Relaxed structures: BeNi on amorphous HfO2

The learned potential PET-MAD made the oxide and the electrode by melting and quenching. DFT then relaxed the atoms toward forces of 0.1 eV/Å.

A periodic stack of oxide and electrode (Be64Hf42Ni63O84), relaxed in r2SCAN:
253
Lattice="10.5 0 0 0 10.5 0 0 0 25.9595" pbc="T T T"
Hf 1.244 0.098 0.071
O 3.047 0.983 0.125
O 4.903 9.177 0.135
O 9.771 7.603 0.151
O 7.635 9.052 0.34
Hf 4.856 5.347 0.497
O 9.906 1.098 0.574
O 3.429 6.851 0.597
O 8.489 5.44 0.734
Hf 8.16 3.485 0.854
Hf 1.174 7.194 1.1
O 5.63 1.363 1.219
Hf 3.767 2.362 1.385
O 5.989 6.807 1.419
Hf 8.04 7.362 1.508
O 1.78 3.022 1.557
Hf 4.551 8.251 2.069
O 1.072 10.473 2.096
O 4.492 4.307 2.247
O 2.534 8.277 2.346
O 9.691 3.21 2.486
O 0.919 5.7 2.494
O 7.198 3.098 2.591
O 10.251 7.899 2.606
Hf 10.011 1.153 2.812
O 8.064 0.426 2.872
O 5.095 9.96 3.041
Hf 6.256 1.322 3.22
O 7.34 8.246 3.197
Hf 1.131 3.917 3.33
O 8.23 5.825 3.314
O 4.093 2.042 3.454
Hf 1.314 9.135 3.696
O 1.27 1.991 4.033
O 4.576 7.541 4.001
Hf 10.134 6.53 4.155
O 10.141 10.109 4.242
Hf 8.323 3.771 4.262
Hf 4.538 3.961 4.25
O 2.683 4.757 4.456
Hf 8.181 9.576 4.633
O 10.252 4.578 4.689
O 2.725 10.08 4.674
O 9.131 2.01 4.802
O 6.266 2.923 4.821
Hf 6.907 6.776 4.753
O 1.417 7.37 4.85
O 6.519 0.388 5.053
Hf 4.876 9.475 5.086
O 8.874 7.658 5.177
O 5.155 5.564 5.375
Hf 2.569 1.414 5.473
Hf 3.236 6.569 5.583
O 7.742 5.146 5.719
O 6.558 8.479 5.698
O 3.865 2.963 6.089
O 4.326 0.531 6.292
O 3.911 8.258 6.406
O 8.758 10.252 6.508
Hf 5.728 1.921 6.662
O 1.021 1.507 6.758
Hf 9.47 1.561 6.83
O 7.904 2.909 6.954
Be 7.585 4.563 7.144
Ni 5.13 5.15 7.38
Be 3.642 3.53 7.662
Be 4.026 8.092 7.91
Be 8.406 9.929 7.939
Be 3.195 5.885 8.247
Be 1.184 1.523 8.352
Be 7.626 2.773 8.515
Be 1.081 6.079 8.505
Ni 9.426 5.603 8.56
Ni 1.779 3.99 8.74
Be 7.663 6.973 8.691
Ni 5.384 2.801 8.94
Ni 5.493 6.821 9.04
Be 6.523 8.999 8.995
Ni 2.201 7.831 9.067
Be 0.579 9.462 9.079
Be 3.015 10.099 9.179
Ni 3.081 1.837 9.276
Ni 6.948 4.885 9.253
Ni 5.095 0.474 9.353
Ni 7.387 0.715 9.379
Ni 9.79 0.796 9.463
Ni 8.716 8.855 9.618
Ni 4.383 4.799 9.664
Be 10.393 7.43 9.709
Ni 4.538 8.747 9.908
Ni 8.978 3.687 10.005
Be 2.378 5.354 10.168
Be 1.314 0.598 10.315
Ni 0.68 2.655 10.328
Be 0.233 5.023 10.259
Be 6.911 2.877 10.429
Be 8.626 6.129 10.381
Be 3.709 6.931 10.542
Be 2.945 3.422 10.702
Ni 6.987 7.636 10.738
Be 4.467 1.865 10.975
Ni 2.236 9.186 10.968
Be 5.693 5.87 11.149
Ni 10.475 9.461 11.15
Be 6.226 9.604 11.091
Ni 1.419 6.828 11.164
Be 8.393 10.298 11.314
Be 8.537 1.969 11.363
Be 7.648 4.596 11.537
Ni 4.181 10.367 11.533
Ni 6.416 1.136 11.629
Ni 5.315 3.653 11.626
Be 9.12 7.92 11.686
Ni 2.373 1.508 11.914
Be 9.909 3.618 12.031
Ni 1.452 4.344 12.028
Ni 3.655 5.375 12.074
Ni 10.331 1.204 12.154
Ni 9.824 5.859 12.186
Ni 5.146 7.873 12.294
Be 7.674 6.667 12.547
Be 3.004 7.928 12.504
Be 3.182 3.217 12.812
Be 6.903 2.849 12.906
Ni 7.461 8.914 12.893
Ni 0.534 7.929 12.986
Be 9.561 9.603 13.125
Ni 6.283 5.242 13.219
Be 5.595 10.063 13.223
Ni 4.689 1.698 13.278
Be 1.695 6.107 13.292
Ni 1.356 10.132 13.257
Ni 8.129 0.782 13.363
Be 0.954 2.711 13.432
Be 3.473 10.224 13.515
Be 8.426 4.811 13.602
Be 4.84 3.931 13.837
Be 4.139 6.505 13.805
Be 9.138 2.634 13.896
Ni 0.018 4.61 14.182
Ni 9.005 7.285 14.218
Ni 6.401 7.357 14.325
Be 10.222 0.819 14.369
Ni 2.526 1.575 14.388
Ni 2.742 4.573 14.4
Be 2.179 8.131 14.45
Be 6.427 1.278 14.562
Ni 4.236 8.502 14.729
Be 0.303 9.039 14.867
Ni 6.909 3.464 14.966
Be 6.486 9.421 15.085
Ni 0.701 6.761 15.215
Ni 8.723 9.634 15.15
Be 7.362 5.666 15.297
Ni 4.756 0.289 15.415
Ni 5.136 5.524 15.37
Be 2.435 10.107 15.397
Ni 4.501 2.717 15.542
Ni 0.228 2.588 15.604
Be 8.977 3.934 15.597
Ni 8.308 1.469 15.839
Be 3.067 6.662 15.928
Be 2.319 3.005 15.984
Be 7.781 7.802 16.074
Ni 0.29 0.234 16.36
Ni 1.25 4.794 16.376
Be 3.513 4.58 16.451
Ni 9.175 5.981 16.524
Ni 5.654 7.672 16.577
Be 9.923 8.213 16.602
Ni 1.69 8.506 16.592
Be 6.293 1.9 16.681
Ni 2.926 1.167 16.769
Be 5.804 4.102 16.813
Ni 3.946 9.28 17.124
Ni 6.499 9.95 17.221
Be 8.746 10.175 17.248
Ni 7.888 3.647 17.334
Be 9.637 2.004 17.395
Be 10.052 4.165 17.448
Be 7.061 6.058 17.422
Be 0.869 6.593 17.453
Ni 4.773 5.798 17.715
Ni 1.193 2.621 17.806
Be 1.884 10.254 17.84
Ni 4.127 3.093 17.89
Be 4.702 0.726 17.98
Ni 8.151 8.21 18.198
Ni 7.809 1.302 18.319
Be 5.613 8.177 18.651
O 1.395 6.617 18.92
Hf 2.14 4.725 19.089
O 1.258 10.411 19.237
O 4.12 4.737 19.269
O 4.503 1.507 19.386
Hf 0.843 8.447 19.68
O 1.542 2.79 19.833
O 9.296 7.894 19.849
Hf 5.854 5.496 20.035
O 5.252 7.786 20.105
Hf 2.617 1.042 20.21
O 8.078 1.099 20.211
O 6.594 3.618 20.41
Hf 6.145 1.535 20.734
Hf 8.344 9.608 20.671
O 9.867 4.56 20.841
O 2.559 9.239 21.034
O 6.368 10.003 21.114
O 2.253 4.837 21.222
O 7.504 5.93 21.257
O 0.884 7.284 21.345
Hf 4.597 9.102 21.508
O 10.286 9.63 21.483
O 4.241 0.725 21.75
Hf 9.507 6.65 21.654
Hf 0.807 3.41 21.788
O 4.896 5.806 21.817
Hf 8.11 3.845 21.865
O 1.885 1.632 22.047
O 8.03 8.156 22.387
O 6.901 2.194 22.526
O 9.607 2.529 22.702
Hf 1.183 8.779 22.782
Hf 3.282 5.248 22.892
O 9.262 5.194 23.096
Hf 6.479 6.617 23.062
O 5.199 8.317 23.228
O 4.157 3.256 23.263
O 6.849 4.584 23.331
O 2.563 7.137 23.355
Hf 3.241 1.305 23.592
O 1.609 4.149 23.561
O 10.223 7.472 23.563
O 2.854 9.802 23.691
Hf 5.968 2.987 24.15
O 7.883 10.495 24.163
O 10.438 10.037 24.334
O 5.161 1.062 24.399
Hf 9.422 1.46 24.462
O 4.772 6.103 24.467
Hf 8.744 8.715 24.46
O 1.2 1.764 24.646
O 7.704 6.907 24.658
Hf 3.691 8.052 24.799
Hf 9.566 5.79 24.955
O 7.616 2.056 25.388
O 9.786 3.602 25.384
Hf 1.401 3.642 25.555
Hf 6.369 0.109 25.72
O 0.987 5.634 25.716
O 1.83 8.669 25.719
O 3.524 3.775 25.809
O 6.307 4.058 25.945

A periodic stack of oxide and electrode (Be64Hf42Ni63O84), relaxed in r2SCAN:
253
Lattice="10.5 0 0 0 10.5 0 0 0 25.7415" pbc="T T T"
Hf 5.63 2.019 0.057
Hf 8.274 4.903 0.101
Hf 8.817 9.198 0.172
Hf 5.649 6.985 0.38
O 1.985 0.473 0.748
O 4.499 0.58 0.949
O 1.452 5.389 0.948
O 7.012 8.691 0.856
O 9.906 7.654 0.973
O 1.974 8.123 1.139
O 4.944 3.534 1.183
O 7.032 1.087 1.278
O 4.487 8.602 1.352
O 7.035 5.807 1.501
O 10.387 2.321 1.701
O 2.54 3.165 1.658
O 9.451 4.913 1.681
O 9.651 10.073 1.802
O 4.098 6.117 1.862
Hf 5.925 9.968 2.217
Hf 0.72 4.118 2.388
Hf 2.96 1.139 2.544
Hf 8.651 1.497 2.524
Hf 0.223 8.422 2.685
O 7.781 3.208 2.903
Hf 4.302 4.251 2.903
Hf 3.425 7.706 2.873
O 1.906 9.829 3.173
Hf 8.021 5.198 3.29
O 4.437 0.104 3.499
O 9.259 7.077 3.487
O 7.423 0.059 3.582
O 1.576 7.102 3.569
O 5.487 8.423 3.653
O 2.304 4.585 3.794
O 5.849 5.042 3.905
O 1.705 1.781 3.975
O 4.08 2.603 3.954
O 9.904 4.271 4.096
O 9.594 1.321 4.442
O 10.219 9.208 4.587
O 3.805 7.066 4.837
Hf 1.21 0.009 5.024
Hf 2.062 6.039 5.31
O 7.664 6.113 5.251
Hf 4.795 9.384 5.322
Hf 8.008 0.388 5.442
Hf 9.147 7.52 5.448
Hf 2.679 2.977 5.463
Hf 9.927 3.006 5.677
Hf 5.594 5.949 5.712
O 2.904 9.773 5.728
O 3.722 4.786 5.937
O 6.025 0.399 5.99
O 7.904 2.38 6.04
O 1.087 4.293 6.057
O 0.513 7.118 6.126
O 1.046 1.734 6.245
O 8.23 9.113 6.288
O 5.669 7.871 6.541
O 3.935 2.083 6.781
Hf 6.001 2.365 6.934
O 6.107 4.398 6.953
Be 0.348 7.541 7.63
Ni 0.189 4.481 7.849
Ni 3.539 5.045 7.849
Be 8.703 9.281 7.811
Be 6.216 7.845 7.999
Ni 0.582 1.962 8.119
Be 3.471 1.871 8.245
Ni 8.688 6.983 8.278
Be 9.109 2.921 8.418
Be 2.016 6.281 8.354
Be 6.504 4.497 8.5
Be 6.629 0.19 8.687
Ni 0.259 10.026 8.679
Be 1.946 3.683 8.925
Ni 8.696 0.899 8.968
Ni 3.984 7.324 8.982
Be 2.539 10.256 9.207
Ni 6.505 2.315 9.266
Ni 8.721 4.832 9.28
Ni 1.669 8.157 9.347
Be 9.908 8.268 9.387
Be 5.208 9.247 9.404
Ni 0.196 6.226 9.457
Ni 6.908 6.33 9.582
Ni 7.455 8.814 9.553
Ni 4.147 3.41 9.703
Ni 4.603 0.749 9.811
Be 4.861 5.589 9.81
Be 0.166 1.142 10.078
Ni 2.262 1.753 10.059
Ni 2.744 5.433 10.087
Ni 10.449 3.233 10.191
Be 8.171 3.014 10.397
Be 8.78 6.95 10.614
Be 9.222 9.903 10.585
Ni 7.086 0.491 10.747
Ni 3.509 8.956 10.671
Ni 5.566 7.651 10.793
Ni 6.301 4.364 10.953
Ni 1.256 10.071 11.017
Be 5.329 2.324 11.134
Be 1.974 3.676 11.056
Be 1.678 6.945 11.146
Be 8.408 4.925 11.381
Be 9.085 1.442 11.45
Be 5.651 9.646 11.533
Be 3.283 0.397 11.585
Be 4.17 4.435 11.592
Ni 0.107 5.398 11.628
Ni 10.428 8.077 11.582
Be 3.797 6.945 11.729
Be 6.98 6.427 11.894
Ni 7.773 8.638 11.979
Ni 0.806 1.749 12.243
Ni 7.251 2.432 12.313
Ni 3.254 2.513 12.359
Ni 9.421 3.425 12.423
Be 2.151 8.695 12.396
Ni 2.471 5.311 12.456
Ni 9.899 10.294 12.623
Be 7.572 0.274 12.724
Ni 5.223 0.886 12.713
Be 9.029 6.473 12.788
Be 1.049 3.78 12.936
Be 5.784 7.813 12.876
Be 5.419 3.294 12.986
Ni 4.148 9.161 13.069
Ni 5.104 5.741 13.208
Be 0.879 6.708 13.231
Be 7.161 4.784 13.274
Ni 2.367 0.296 13.548
Be 9.345 8.421 13.499
Be 9.005 1.614 13.592
Be 3.586 4.125 13.852
Be 10.002 4.853 13.947
Ni 2.979 7.162 13.88
Ni 0.865 8.821 14.045
Be 6.325 9.565 13.993
Ni 7.53 7.412 14.202
Be 2.027 2.465 14.318
Be 4.174 2.071 14.352
Be 0.36 0.654 14.538
Ni 6.653 1.383 14.52
Ni 8.109 3.412 14.582
Ni 8.399 10.11 14.571
Ni 10.469 2.879 14.702
Ni 1.66 5.035 14.727
Be 4.458 0.005 14.792
Ni 10.027 6.799 14.868
Ni 5.129 7.918 14.901
Ni 5.616 3.908 14.999
Be 8.415 5.451 15.291
Be 3.963 5.695 15.257
Be 6.216 5.982 15.274
Ni 2.976 9.062 15.372
Be 1.568 7.275 15.636
Be 9.537 8.63 15.659
Be 8.777 1.472 15.764
Ni 2.542 1.076 15.924
Be 7.201 8.784 15.925
Ni 3.394 3.483 15.982
Be 7.042 2.692 16.217
Ni 0.886 9.701 16.231
Ni 4.951 1.509 16.324
Be 1.253 3.429 16.444
Ni 0.033 5.348 16.549
Be 6.924 0.428 16.551
Ni 0.201 1.413 16.692
Ni 8.308 7.06 16.737
Be 3.746 7.459 16.682
Ni 9.263 3.419 16.783
Ni 5.073 9.479 16.834
Ni 7.133 4.793 16.924
Ni 2.371 5.557 16.937
Ni 8.931 10.087 16.986
Be 5.319 3.359 17.117
Ni 5.989 7.311 17.089
Ni 4.717 5.357 17.339
Be 10.439 7.474 17.355
Be 2.951 9.876 17.376
Be 3.311 3.801 18.042
Be 7.036 9.19 18.043
Be 8.971 5.31 18.079
Be 5.484 0.742 18.186
Ni 7.078 2.268 18.227
Be 0.031 2.858 18.651
Be 6.183 4.21 18.692
Hf 0.488 9.947 18.705
O 0.268 7.923 18.826
O 2.647 9.882 18.97
O 0.958 1.59 19.215
Hf 6.882 6.693 19.288
O 3.269 3.383 19.517
Hf 4.603 8.963 19.49
O 4.809 0.612 19.584
O 8.844 5.771 19.593
O 6.84 8.867 19.647
Hf 2.909 1.426 19.908
O 10.06 3.387 20.026
O 7.744 2.372 20.121
O 6.352 4.733 20.094
O 4.949 7.061 20.098
O 9.656 10.457 20.135
Hf 3.854 5.315 20.266
O 2.044 5.938 20.376
Hf 0.263 6.796 20.54
Hf 5.938 1.951 20.85
Hf 8.315 4.199 20.914
Hf 10.376 1.728 21.203
Hf 8.148 9.64 21.241
O 8.921 7.797 21.284
O 1.773 0.625 21.419
O 1.053 8.288 21.545
O 6.413 0.207 21.592
O 3.979 1.979 21.616
O 4.013 9.219 21.692
O 4.421 4.884 22.107
O 10.041 5.609 22.099
O 1.318 3.002 22.218
O 8.978 0.639 22.413
O 9.247 3.119 22.424
O 7.378 5.446 22.382
O 6.619 2.936 22.504
Hf 2.153 9.451 22.592
O 7.235 8.653 22.968
Hf 8.54 6.978 23.156
Hf 5.479 9.714 23.228
Hf 2.762 1.957 23.269
Hf 0.318 4.262 23.517
Hf 5.789 4.645 23.458
O 1.196 0.632 23.844
Hf 8.172 1.919 23.784
O 3.66 0.121 23.911
O 1.809 5.508 24.23
O 6.41 0.795 24.266
O 9.713 8.247 24.312
O 4.249 2.97 24.393
O 2.039 8.42 24.355
O 9.679 5.727 24.633
O 7.119 6.325 24.728
O 4.914 8.438 24.685
O 1.699 3.007 24.807
O 9.624 3.112 24.86
O 7.033 3.445 25.023
O 4.642 5.549 25.016
O 9.151 0.597 25.138
Hf 0.855 7.032 25.368
Hf 0.456 1.478 25.575
Hf 3.02 4.396 25.676
Hf 3.212 9.459 25.706
